Relaxed structures from a DFT study of Ti(N(CH3)2)3Cp adsorbed on Si/Ti-terminated C54-TiSi2(131) (axes a < b < c)

They can include metastable forms and reference structures, such as a clean host or a free molecule. Learned potentials proposed many of the starting structures, and made any amorphous part.

A slab (11 C, 23 H, 3 N, 80 Si and 41 Ti atoms), relaxed in rev-vdW-DF2 with the first 60 atoms held:
158
Lattice="15.1954 0 0 -5.8496 12.1247 0 0 0 27.5" pbc="T T F"
Si 11.738 0.119 6.04
Si 14.413 0.924 6
Ti 1.853 1.734 6.02
Si 4.489 2.544 6.04
Si 7.165 3.349 6
Ti 9.801 4.159 6.02
Si 12.437 4.969 6.04
Si -0.084 5.774 6
Ti 2.553 6.584 6.02
Si 5.189 7.394 6.04
Si 7.864 8.199 6
Ti 10.5 9.009 6.02
Si -2.059 9.819 6.04
Si 0.616 10.623 6
Ti 3.252 11.434 6.02
Si 3.791 0.17 6.575
Ti 6.427 0.98 6.595
Si 9.063 1.79 6.615
Si 11.738 2.595 6.575
Ti -0.821 3.405 6.595
Si 1.815 4.215 6.615
Si 4.49 5.019 6.575
Ti 7.126 5.83 6.595
Si 9.763 6.64 6.615
Si -2.758 7.444 6.575
Ti -0.122 8.255 6.595
Si 2.514 9.065 6.615
Si 5.189 9.869 6.575
Ti 7.826 10.679 6.595
Si -4.734 11.49 6.615
Si 10.264 0.332 8.302
Ti 12.9 1.142 8.322
Si 0.341 1.952 8.342
Si 3.016 2.757 8.302
Ti 5.652 3.567 8.322
Si 8.288 4.377 8.342
Si 10.963 5.181 8.302
Ti -1.596 5.992 8.322
Si 1.04 6.802 8.342
Si 3.715 7.606 8.302
Ti 6.351 8.417 8.322
Si 8.988 9.227 8.342
Si -3.533 10.031 8.302
Ti -0.897 10.842 8.322
Si 1.74 11.652 8.342
Ti 2.279 0.388 8.898
Si 4.915 1.198 8.918
Si 7.59 2.002 8.878
Ti 10.226 2.812 8.898
Si 12.862 3.623 8.918
Si 0.342 4.427 8.878
Ti 2.978 5.237 8.898
Si 5.614 6.048 8.918
Si 8.289 6.852 8.878
Ti 10.925 7.662 8.898
Si -1.634 8.473 8.918
Si 1.041 9.277 8.878
Ti 3.677 10.087 8.898
Si 6.313 10.898 8.918
Si 8.988 11.702 8.878
Si 14.049 2.152 10.619
Si 6.805 4.58 10.632
Si -0.433 7.01 10.628
Si 7.506 9.444 10.622
Si 0.249 11.852 10.625
Ti 8.718 0.557 10.678
Si 11.356 1.382 10.703
Ti 1.476 2.974 10.68
Si 4.118 3.807 10.682
Ti 9.428 5.411 10.673
Si 12.083 6.214 10.673
Ti 2.182 7.831 10.676
Si 4.825 8.66 10.68
Ti 10.126 10.258 10.661
Si -2.439 11.068 10.682
Si 3.451 1.442 11.166
Ti 6.067 2.2 11.175
Si 11.382 3.86 11.219
Ti -1.145 4.633 11.165
Si 4.158 6.301 11.167
Ti 6.778 7.063 11.183
Si -3.11 8.709 11.195
Ti -0.466 9.484 11.191
Si 4.84 11.156 11.187
Ti 7.465 11.916 11.243
Si 0.717 0.608 11.28
Si 8.7 3.041 11.284
Si 1.438 5.466 11.26
Si 9.382 7.897 11.291
Si 2.122 10.315 11.274
Ti 12.55 2.37 12.894
Si 2.767 3.992 12.909
Ti 5.266 4.817 12.879
Si 10.738 6.426 12.874
Ti -1.964 7.213 12.893
Si 3.471 8.843 12.899
Ti 5.978 9.674 12.886
Si -3.805 11.257 12.895
Ti -1.283 12.079 12.877
Si 7.164 0.744 12.99
Si 9.974 1.588 12.951
Si -0.088 3.164 12.974
Si 7.844 5.588 12.961
Si 0.634 8.017 12.958
Si 8.599 10.435 12.961
Ti 1.959 1.647 13.433
Si 7.159 3.178 13.385
Si 12.692 4.811 13.431
Ti 2.666 6.5 13.429
Si 7.903 8.036 13.434
Si -1.908 9.664 13.431
Ti 3.336 11.345 13.44
Si 14.508 0.8 13.513
Si 4.639 2.398 13.521
Si 0.025 5.631 13.463
Si 5.363 7.256 13.534
Si 0.676 10.489 13.489
Si 5.967 12.117 13.54
Ti 10.601 8.912 13.611
Ti 9.799 4.08 13.779
H 10.659 5.949 14.901
H 8.115 5.779 15.72
C 8.885 5.012 15.75
C 10.322 5.247 15.763
N 10.527 9.087 15.799
C 9.915 2.961 15.946
C 8.657 3.626 15.909
H 11.998 3.72 15.895
C 10.934 3.93 15.851
H 7.688 3.151 16.042
H -2.776 10.075 15.968
H 8.769 10.282 15.972
H 10.068 1.891 16.065
H -0.038 7.563 16.083
H 8.477 8.534 16.077
H -4.189 11.132 16.134
H -1.099 8.98 16.168
Ti 11.317 7.247 16.387
C 9.177 9.333 16.362
C -3.791 10.131 16.38
H -1.028 5.274 16.472
N -2.019 7.139 16.665
C -0.87 8.022 16.651
C -1.675 5.819 17.186
H 12.616 5.214 17.363
H 9.229 9.399 17.463
H -3.749 10.037 17.483
H 8.642 6.867 17.649
H -0.515 8.211 17.684
H -1.145 5.91 18.152
N 10.67 7.175 18.193
C 9.286 6.887 18.536
H 9.205 5.897 19.027
H -2.674 7.519 19.151
H 8.881 7.644 19.235
C 11.484 7.261 19.394
H 11.478 6.304 19.954
H 11.088 8.037 20.078

A slab (11 C, 23 H, 3 N, 80 Si and 41 Ti atoms), relaxed in rev-vdW-DF2 with the first 60 atoms held:
158
Lattice="15.1954 0 0 -5.8496 12.1247 0 0 0 27.5" pbc="T T F"
Si 11.738 0.119 6.04
Si 14.413 0.924 6
Ti 1.853 1.734 6.02
Si 4.489 2.544 6.04
Si 7.165 3.349 6
Ti 9.801 4.159 6.02
Si 12.437 4.969 6.04
Si -0.084 5.774 6
Ti 2.553 6.584 6.02
Si 5.189 7.394 6.04
Si 7.864 8.199 6
Ti 10.5 9.009 6.02
Si -2.059 9.819 6.04
Si 0.616 10.623 6
Ti 3.252 11.434 6.02
Si 3.791 0.17 6.575
Ti 6.427 0.98 6.595
Si 9.063 1.79 6.615
Si 11.738 2.595 6.575
Ti -0.821 3.405 6.595
Si 1.815 4.215 6.615
Si 4.49 5.019 6.575
Ti 7.126 5.83 6.595
Si 9.763 6.64 6.615
Si -2.758 7.444 6.575
Ti -0.122 8.255 6.595
Si 2.514 9.065 6.615
Si 5.189 9.869 6.575
Ti 7.826 10.679 6.595
Si -4.734 11.49 6.615
Si 10.264 0.332 8.302
Ti 12.9 1.142 8.322
Si 0.341 1.952 8.342
Si 3.016 2.757 8.302
Ti 5.652 3.567 8.322
Si 8.288 4.377 8.342
Si 10.963 5.181 8.302
Ti -1.596 5.992 8.322
Si 1.04 6.802 8.342
Si 3.715 7.606 8.302
Ti 6.351 8.417 8.322
Si 8.988 9.227 8.342
Si -3.533 10.031 8.302
Ti -0.897 10.842 8.322
Si 1.74 11.652 8.342
Ti 2.279 0.388 8.898
Si 4.915 1.198 8.918
Si 7.59 2.002 8.878
Ti 10.226 2.812 8.898
Si 12.862 3.623 8.918
Si 0.342 4.427 8.878
Ti 2.978 5.237 8.898
Si 5.614 6.048 8.918
Si 8.289 6.852 8.878
Ti 10.925 7.662 8.898
Si -1.634 8.473 8.918
Si 1.041 9.277 8.878
Ti 3.677 10.087 8.898
Si 6.313 10.898 8.918
Si 8.988 11.702 8.878
Si 14.048 2.147 10.62
Si 6.804 4.588 10.612
Si -0.433 7.011 10.613
Si 7.517 9.434 10.613
Si 0.246 11.856 10.627
Ti 8.714 0.559 10.681
Si 11.359 1.381 10.704
Ti 1.473 2.973 10.68
Si 4.117 3.804 10.68
Ti 9.439 5.412 10.671
Si 12.062 6.218 10.688
Ti 2.176 7.832 10.674
Si 4.817 8.658 10.678
Ti 10.126 10.251 10.666
Si -2.441 11.068 10.683
Si 3.45 1.44 11.164
Ti 6.068 2.205 11.174
Si 11.387 3.861 11.238
Ti -1.143 4.634 11.154
Si 4.149 6.299 11.162
Ti 6.776 7.077 11.219
Si -3.11 8.71 11.194
Ti -0.466 9.484 11.181
Si 4.834 11.153 11.181
Ti 7.466 11.908 11.247
Si 0.716 0.602 11.286
Si 8.697 3.047 11.286
Si 1.435 5.465 11.254
Si 2.12 10.317 11.263
Si 9.381 7.889 11.361
Ti 12.55 2.366 12.904
Si 2.761 3.989 12.908
Ti 5.261 4.813 12.875
Si 7.834 5.541 12.884
Si 10.755 6.4 12.903
Ti -1.943 7.21 12.854
Si 3.444 8.854 12.923
Ti 5.976 9.666 12.864
Si -3.795 11.245 12.898
Ti -1.288 12.078 12.879
Si 7.156 0.744 12.99
Si 9.963 1.603 12.974
Si -0.098 3.156 12.968
Si 0.617 8.016 12.958
Si 8.581 10.396 12.971
Ti 1.959 1.637 13.427
Si 7.151 3.168 13.41
Ti 2.65 6.495 13.426
Ti 3.331 11.351 13.434
Si 14.514 0.779 13.512
Si 4.632 2.396 13.515
Si 12.758 4.791 13.468
Si 0.031 5.629 13.466
Si 5.287 7.256 13.479
Si -1.865 9.646 13.46
Si 0.672 10.48 13.484
Si 5.949 12.112 13.515
Si 7.912 8.052 13.607
Ti 10.621 8.899 13.63
Ti 9.805 4.1 13.772
H 8.828 6.173 15.058
H 11.516 5.772 15.6
C 10.697 5.065 15.698
C 9.294 5.38 15.709
N 10.577 9.009 15.823
H 9.215 10.659 15.832
C 10.836 3.675 15.927
C 8.588 4.148 15.909
H 5.876 9.762 15.872
C 9.539 3.109 16.03
H 11.779 3.137 16.006
H 7.508 4.036 15.957
H -4.297 11.092 16.135
H 9.309 2.056 16.17
H 5.667 7.27 16.221
H -2.946 7.721 16.157
H -2.575 9.449 16.225
Ti 9.003 7.766 16.333
C 10.129 10.325 16.34
C -3.335 8.693 16.489
H 7.296 10.595 16.546
N 7.32 8.495 16.73
C 6.616 9.75 16.704
H 7.025 6.409 16.986
C 6.453 7.358 16.997
H 9.969 10.286 17.437
H -3.463 8.684 17.586
H 6.062 9.91 17.649
H 11.31 6.212 17.747
H 5.982 7.443 17.994
N 9.523 7.293 18.153
C 10.618 6.426 18.567
H 10.232 5.457 18.94
H 7.941 8.349 19.086
C 8.735 7.636 19.331
H 11.194 6.891 19.389
H 8.278 6.734 19.787
H 9.382 8.09 20.107

A slab (11 C, 23 H, 3 N, 80 Si and 41 Ti atoms), relaxed in rev-vdW-DF2 with the first 60 atoms held:
158
Lattice="15.1954 0 0 -5.8496 12.1247 0 0 0 27.5" pbc="T T F"
Si 11.738 0.119 6.04
Si 14.413 0.924 6
Ti 1.853 1.734 6.02
Si 4.489 2.544 6.04
Si 7.165 3.349 6
Ti 9.801 4.159 6.02
Si 12.437 4.969 6.04
Si -0.084 5.774 6
Ti 2.553 6.584 6.02
Si 5.189 7.394 6.04
Si 7.864 8.199 6
Ti 10.5 9.009 6.02
Si -2.059 9.819 6.04
Si 0.616 10.623 6
Ti 3.252 11.434 6.02
Si 3.791 0.17 6.575
Ti 6.427 0.98 6.595
Si 9.063 1.79 6.615
Si 11.738 2.595 6.575
Ti -0.821 3.405 6.595
Si 1.815 4.215 6.615
Si 4.49 5.019 6.575
Ti 7.126 5.83 6.595
Si 9.763 6.64 6.615
Si -2.758 7.444 6.575
Ti -0.122 8.255 6.595
Si 2.514 9.065 6.615
Si 5.189 9.869 6.575
Ti 7.826 10.679 6.595
Si -4.734 11.49 6.615
Si 10.264 0.332 8.302
Ti 12.9 1.142 8.322
Si 0.341 1.952 8.342
Si 3.016 2.757 8.302
Ti 5.652 3.567 8.322
Si 8.288 4.377 8.342
Si 10.963 5.181 8.302
Ti -1.596 5.992 8.322
Si 1.04 6.802 8.342
Si 3.715 7.606 8.302
Ti 6.351 8.417 8.322
Si 8.988 9.227 8.342
Si -3.533 10.031 8.302
Ti -0.897 10.842 8.322
Si 1.74 11.652 8.342
Ti 2.279 0.388 8.898
Si 4.915 1.198 8.918
Si 7.59 2.002 8.878
Ti 10.226 2.812 8.898
Si 12.862 3.623 8.918
Si 0.342 4.427 8.878
Ti 2.978 5.237 8.898
Si 5.614 6.048 8.918
Si 8.289 6.852 8.878
Ti 10.925 7.662 8.898
Si -1.634 8.473 8.918
Si 1.041 9.277 8.878
Ti 3.677 10.087 8.898
Si 6.313 10.898 8.918
Si 8.988 11.702 8.878
Si 14.048 2.154 10.627
Si 6.807 4.583 10.63
Si -0.441 7.016 10.619
Si 7.506 9.425 10.63
Si 0.247 11.853 10.621
Ti 8.716 0.554 10.671
Si 11.361 1.373 10.7
Ti 1.474 2.981 10.672
Si 4.117 3.804 10.678
Ti 9.437 5.403 10.675
Si 12.055 6.221 10.699
Ti 2.174 7.835 10.673
Si 4.821 8.653 10.687
Ti 10.117 10.251 10.69
Si -2.438 11.07 10.676
Ti -1.148 4.64 11.15
Si 3.448 1.445 11.159
Ti 6.064 2.2 11.173
Si 11.389 3.856 11.224
Si 1.43 5.47 11.249
Si 4.145 6.298 11.165
Si -3.102 8.718 11.191
Ti -0.473 9.487 11.194
Si 4.841 11.137 11.184
Ti 7.468 11.906 11.229
Si 0.726 0.614 11.257
Si 8.688 3.038 11.289
Ti 6.781 7.056 11.267
Si 9.385 7.88 11.318
Si 2.12 10.32 11.26
Si 9.969 1.578 12.901
Ti 12.537 2.366 12.913
Si 2.758 3.997 12.894
Ti 5.266 4.803 12.874
Si 10.713 6.392 12.919
Ti -1.953 7.224 12.866
Si 3.412 8.863 12.935
Ti 5.984 9.646 12.908
Si -3.783 11.268 12.861
Ti -1.283 12.08 12.867
Si 7.169 0.748 12.99
Si -0.094 3.186 12.968
Si 7.906 5.525 12.982
Si 0.615 8.024 12.962
Si 8.565 10.453 13.008
Ti 1.951 1.65 13.416
Si 7.131 3.162 13.418
Si 12.701 4.814 13.436
Ti 2.631 6.496 13.432
Si 5.195 7.246 13.442
Ti 3.338 11.349 13.442
Si 14.536 0.806 13.456
Si 4.624 2.396 13.508
Si 0.005 5.636 13.464
Si 7.935 8 13.499
Si -1.874 9.66 13.501
Si 0.672 10.49 13.488
Si 5.975 12.089 13.515
Ti 10.604 8.936 13.6
Ti 9.896 4.041 13.785
Ti 8.296 9.499 15.572
H 6.697 6.559 15.692
H 10.783 7.337 15.667
N 10.394 9.422 15.663
H 9.332 1.704 15.787
H 11.862 2.665 15.765
C 9.624 2.751 15.813
C 10.948 3.257 15.795
H -4.628 11.528 15.777
C 8.735 3.855 15.91
C 10.875 4.675 15.88
C 9.507 5.045 15.941
H 11.728 5.347 15.935
H 7.654 3.796 15.997
H 9.117 6.056 16.025
H -3.142 10.642 16.191
C 10.997 8.226 16.284
C -4.245 10.632 16.286
H 14.744 0.385 16.446
H -3.102 8.338 16.353
H 13.071 0.966 16.496
N 7.428 10.982 16.497
H 5.379 11.52 16.55
C 6.827 6.936 16.717
N 7.727 8.07 16.747
H 5.701 9.779 16.748
C 13.753 0.174 16.866
C 6.077 10.782 17
H 5.822 7.209 17.102
H 7.202 6.107 17.35
H 10.593 8.031 17.293
H -4.499 10.687 17.363
H 13.809 0.277 17.97
C 8.072 8.391 18.132
H 6.035 10.915 18.1
H 8.726 9.276 18.195
H 8.603 7.544 18.61
H 7.169 8.601 18.737

A slab (11 C, 23 H, 3 N, 80 Si and 41 Ti atoms), relaxed in rev-vdW-DF2 with the first 60 atoms held:
158
Lattice="15.1954 0 0 -5.8496 12.1247 0 0 0 27.5" pbc="T T F"
Si 11.738 0.119 6.04
Si 14.413 0.924 6
Ti 1.853 1.734 6.02
Si 4.489 2.544 6.04
Si 7.165 3.349 6
Ti 9.801 4.159 6.02
Si 12.437 4.969 6.04
Si -0.084 5.774 6
Ti 2.553 6.584 6.02
Si 5.189 7.394 6.04
Si 7.864 8.199 6
Ti 10.5 9.009 6.02
Si -2.059 9.819 6.04
Si 0.616 10.623 6
Ti 3.252 11.434 6.02
Si 3.791 0.17 6.575
Ti 6.427 0.98 6.595
Si 9.063 1.79 6.615
Si 11.738 2.595 6.575
Ti -0.821 3.405 6.595
Si 1.815 4.215 6.615
Si 4.49 5.019 6.575
Ti 7.126 5.83 6.595
Si 9.763 6.64 6.615
Si -2.758 7.444 6.575
Ti -0.122 8.255 6.595
Si 2.514 9.065 6.615
Si 5.189 9.869 6.575
Ti 7.826 10.679 6.595
Si -4.734 11.49 6.615
Si 10.264 0.332 8.302
Ti 12.9 1.142 8.322
Si 0.341 1.952 8.342
Si 3.016 2.757 8.302
Ti 5.652 3.567 8.322
Si 8.288 4.377 8.342
Si 10.963 5.181 8.302
Ti -1.596 5.992 8.322
Si 1.04 6.802 8.342
Si 3.715 7.606 8.302
Ti 6.351 8.417 8.322
Si 8.988 9.227 8.342
Si -3.533 10.031 8.302
Ti -0.897 10.842 8.322
Si 1.74 11.652 8.342
Ti 2.279 0.388 8.898
Si 4.915 1.198 8.918
Si 7.59 2.002 8.878
Ti 10.226 2.812 8.898
Si 12.862 3.623 8.918
Si 0.342 4.427 8.878
Ti 2.978 5.237 8.898
Si 5.614 6.048 8.918
Si 8.289 6.852 8.878
Ti 10.925 7.662 8.898
Si -1.634 8.473 8.918
Si 1.041 9.277 8.878
Ti 3.677 10.087 8.898
Si 6.313 10.898 8.918
Si 8.988 11.702 8.878
Si 14.048 2.147 10.619
Ti 1.464 2.986 10.646
Si 6.811 4.567 10.613
Si -0.45 7.014 10.641
Si 7.505 9.431 10.625
Si 0.266 11.864 10.62
Ti 8.732 0.542 10.68
Si 11.369 1.372 10.677
Si 4.113 3.794 10.677
Ti 9.425 5.405 10.671
Si 12.065 6.238 10.686
Ti 2.183 7.829 10.686
Si 4.807 8.644 10.698
Ti 10.126 10.261 10.675
Si -2.418 11.082 10.683
Si 3.41 1.453 11.231
Si 11.4 3.872 11.161
Ti -1.184 4.623 11.159
Si 4.14 6.277 11.203
Ti 6.8 7.054 11.156
Si -3.096 8.735 11.174
Ti -0.466 9.488 11.236
Si 4.855 11.134 11.172
Ti 7.475 11.902 11.195
Si 0.735 0.622 11.287
Ti 6.051 2.213 11.303
Si 8.677 3.034 11.273
Si 1.436 5.462 11.261
Si 9.383 7.895 11.259
Si 2.128 10.302 11.299
Si 10.029 1.562 12.901
Ti 12.524 2.387 12.873
Si 2.693 3.979 12.855
Ti 5.305 4.775 12.861
Si 10.705 6.427 12.91
Ti -1.988 7.261 12.89
Ti 5.982 9.654 12.877
Si -3.788 11.284 12.897
Ti -1.24 12.093 12.876
Si 7.21 0.707 12.983
Si -0.071 3.177 12.965
Si 7.873 5.614 12.971
Si 0.651 7.991 12.999
Si 3.47 8.82 12.959
Si 8.576 10.429 12.967
Si 14.448 0.758 13.432
Ti 9.917 4.073 13.427
Si -0.144 5.601 13.37
Si 5.422 7.23 13.409
Ti 10.61 8.931 13.435
Ti 3.385 11.336 13.444
Si 7.334 3.242 13.46
Si 12.577 4.832 13.507
Si 7.939 8.055 13.489
Si -1.919 9.707 13.543
Si 0.701 10.475 13.535
Si 6.047 12.098 13.526
Ti 1.913 1.644 13.634
Si 4.494 2.439 13.6
Ti 2.674 6.479 13.754
H 3.776 4.439 15.109
H 1.026 4.709 15.553
C 3.219 5.215 15.707
C 1.801 5.46 15.656
N 1.903 1.576 15.819
H -2.636 12.009 15.827
C 3.856 6.478 15.931
C 1.589 6.848 15.861
H 0.622 7.339 15.932
H 6.717 0.781 16.012
H 4.927 6.64 16.009
C 2.86 7.473 16.003
H 0.263 2.909 16.137
H -4.339 11.628 16.132
H -0.155 1.188 16.188
H 3.032 8.536 16.158
C 2.306 0.245 16.332
Ti 3.518 2.789 16.314
H 6.904 3.252 16.292
C 0.621 1.924 16.468
H -0.653 12.095 16.454
C 5.876 0.785 16.734
N 5.205 2.063 16.721
C 6.085 3.177 17.034
H 5.535 4.138 17.009
H 2.476 0.279 17.428
H 0.728 1.925 17.567
H 6.29 0.57 17.739
H 1.277 4.411 17.75
H 6.516 3.074 18.049
N 3.008 3.238 18.145
C 1.937 4.127 18.575
H 2.353 5.059 19.006
H 4.53 2.083 19.059
C 3.751 2.807 19.322
H 1.32 3.648 19.36
H 4.223 3.668 19.838
H 3.07 2.333 20.056

A slab (80 Si and 40 Ti atoms), relaxed in rev-vdW-DF2 with the first 60 atoms held:
120
Lattice="15.1954 0 0 -5.8496 12.1247 0 0 0 20" pbc="T T F"
Si 11.738 0.119 6.04
Si 14.413 0.924 6
Ti 1.853 1.734 6.02
Si 4.489 2.544 6.04
Si 7.165 3.349 6
Ti 9.801 4.159 6.02
Si 12.437 4.969 6.04
Si -0.084 5.774 6
Ti 2.553 6.584 6.02
Si 5.189 7.394 6.04
Si 7.864 8.199 6
Ti 10.5 9.009 6.02
Si -2.059 9.819 6.04
Si 0.616 10.623 6
Ti 3.252 11.434 6.02
Si 3.791 0.17 6.576
Ti 6.427 0.98 6.596
Si 9.063 1.79 6.615
Si 11.738 2.595 6.576
Ti -0.821 3.405 6.596
Si 1.815 4.215 6.615
Si 4.49 5.019 6.576
Ti 7.126 5.83 6.596
Si 9.763 6.64 6.615
Si -2.758 7.444 6.576
Ti -0.122 8.255 6.596
Si 2.514 9.065 6.615
Si 5.189 9.869 6.576
Ti 7.826 10.679 6.596
Si -4.734 11.49 6.615
Si 10.264 0.332 8.302
Ti 12.9 1.142 8.322
Si 0.341 1.952 8.342
Si 3.016 2.757 8.302
Ti 5.652 3.567 8.322
Si 8.288 4.377 8.342
Si 10.963 5.181 8.302
Ti -1.596 5.992 8.322
Si 1.04 6.802 8.342
Si 3.715 7.606 8.302
Ti 6.351 8.417 8.322
Si 8.988 9.227 8.342
Si -3.533 10.031 8.302
Ti -0.897 10.842 8.322
Si 1.74 11.652 8.342
Ti 2.279 0.388 8.898
Si 4.915 1.198 8.918
Si 7.59 2.002 8.878
Ti 10.226 2.812 8.898
Si 12.862 3.623 8.918
Si 0.342 4.427 8.878
Ti 2.978 5.237 8.898
Si 5.614 6.048 8.918
Si 8.289 6.852 8.878
Ti 10.925 7.662 8.898
Si -1.634 8.473 8.918
Si 1.041 9.277 8.878
Ti 3.677 10.087 8.898
Si 6.313 10.898 8.918
Si 8.988 11.702 8.878
Si 14.047 2.158 10.627
Si 6.799 4.583 10.626
Si -0.449 7.008 10.626
Si 7.498 9.433 10.626
Si 0.25 11.858 10.626
Ti 8.723 0.552 10.68
Si 11.368 1.379 10.682
Ti 1.475 2.977 10.68
Si 4.12 3.804 10.682
Ti 9.423 5.402 10.681
Si 12.067 6.229 10.682
Ti 2.174 7.827 10.681
Si 4.819 8.654 10.682
Ti 10.122 10.252 10.68
Si -2.429 11.079 10.682
Si 3.45 1.447 11.181
Ti 6.074 2.21 11.206
Si 11.398 3.872 11.18
Ti -1.174 4.634 11.206
Si 4.15 6.297 11.181
Ti 6.774 7.059 11.206
Si -3.099 8.722 11.181
Ti -0.475 9.485 11.206
Si 4.849 11.147 11.181
Ti 7.473 11.909 11.206
Si 0.721 0.614 11.274
Si 8.668 3.039 11.274
Si 1.42 5.464 11.274
Si 9.367 7.889 11.273
Si 2.119 10.314 11.274
Si 10.005 1.57 12.901
Ti 12.521 2.385 12.89
Si 2.757 3.996 12.9
Ti 5.274 4.81 12.89
Si 10.704 6.421 12.901
Ti -1.975 7.235 12.89
Si 3.457 8.845 12.902
Ti 5.973 9.659 12.891
Si -3.792 11.271 12.902
Ti -1.275 12.084 12.889
Si 7.171 0.738 12.966
Si -0.076 3.164 12.966
Si 7.87 5.587 12.966
Si 0.623 8.013 12.967
Si 8.571 10.439 12.966
Ti 1.951 1.651 13.448
Ti 9.899 4.075 13.447
Ti 2.65 6.5 13.447
Ti 10.598 8.925 13.447
Ti 3.35 11.35 13.448
Si 14.482 0.785 13.483
Si 4.629 2.4 13.518
Si 7.236 3.209 13.483
Si 12.576 4.826 13.518
Si -0.014 5.635 13.482
Si 5.328 7.25 13.519
Si 7.934 8.058 13.482
Si -1.92 9.675 13.518
Si 0.686 10.484 13.483
Si 6.027 12.1 13.518
